Relaxed crystal structures

ZnMoF6 (R-3), relaxed in r2SCAN+U:
{"group": "R-3", "cell": {"a": 5.081, "c": 14.109}, "sites": [["Zn", "3a", 0, 0, 0], ["Mo", "3b", 0, 0, 0.5], ["F", "18f", 0.0075, 0.3737, 0.2498]]}

CsZnMoF6 (Imma), relaxed in r2SCAN+U:
{"group": "Imma", "cell": {"a": 7.46, "b": 7.606, "c": 10.719}, "sites": [["Cs", "4e", 0, 0.25, 0.5966], ["Mo", "4a", 0, 0, 0], ["Zn", "4c", 0.25, 0.25, 0.25], ["F", "4e", 0, 0.25, 0.9198], ["F", "4e", 0, 0.25, 0.3056], ["F", "16j", 0.206, 0.0573, 0.12]]}

CsMoF4 (P4/mmm), relaxed in r2SCAN+U:
{"group": "P4/mmm", "cell": {"a": 4.122, "c": 6.815}, "sites": [["Cs", "1d", 0.5, 0.5, 0.5], ["Mo", "1a", 0, 0, 0], ["F", "2f", 0, 0.5, 0], ["F", "2g", 0, 0, 0.2984]]}

WMoF6 (P2/c), relaxed in r2SCAN+U:
{"group": "P2/c", "cell": {"a": 5.765, "b": 5.161, "c": 7.734, "beta": 98.46}, "sites": [["Mo", "2a", 0, 0, 0], ["W", "2b", 0.5, 0.5, 0], ["F", "4g", 0.6807, 0.82, 0.927], ["F", "4g", 0.8228, 0.3223, 0.0693], ["F", "2e", 0, 0.8596, 0.25], ["F", "2f", 0.5, 0.6453, 0.25]]}

WMoF6 (P2/c), relaxed in r2SCAN:
{"group": "P2/c", "cell": {"a": 5.805, "b": 5.116, "c": 7.737, "beta": 99.39}, "sites": [["Mo", "2a", 0, 0, 0], ["W", "2b", 0.5, 0.5, 0], ["F", "4g", 0.6851, 0.8134, 0.9284], ["F", "4g", 0.819, 0.3212, 0.0632], ["F", "2e", 0, 0.8655, 0.25], ["F", "2f", 0.5, 0.6363, 0.25]]}
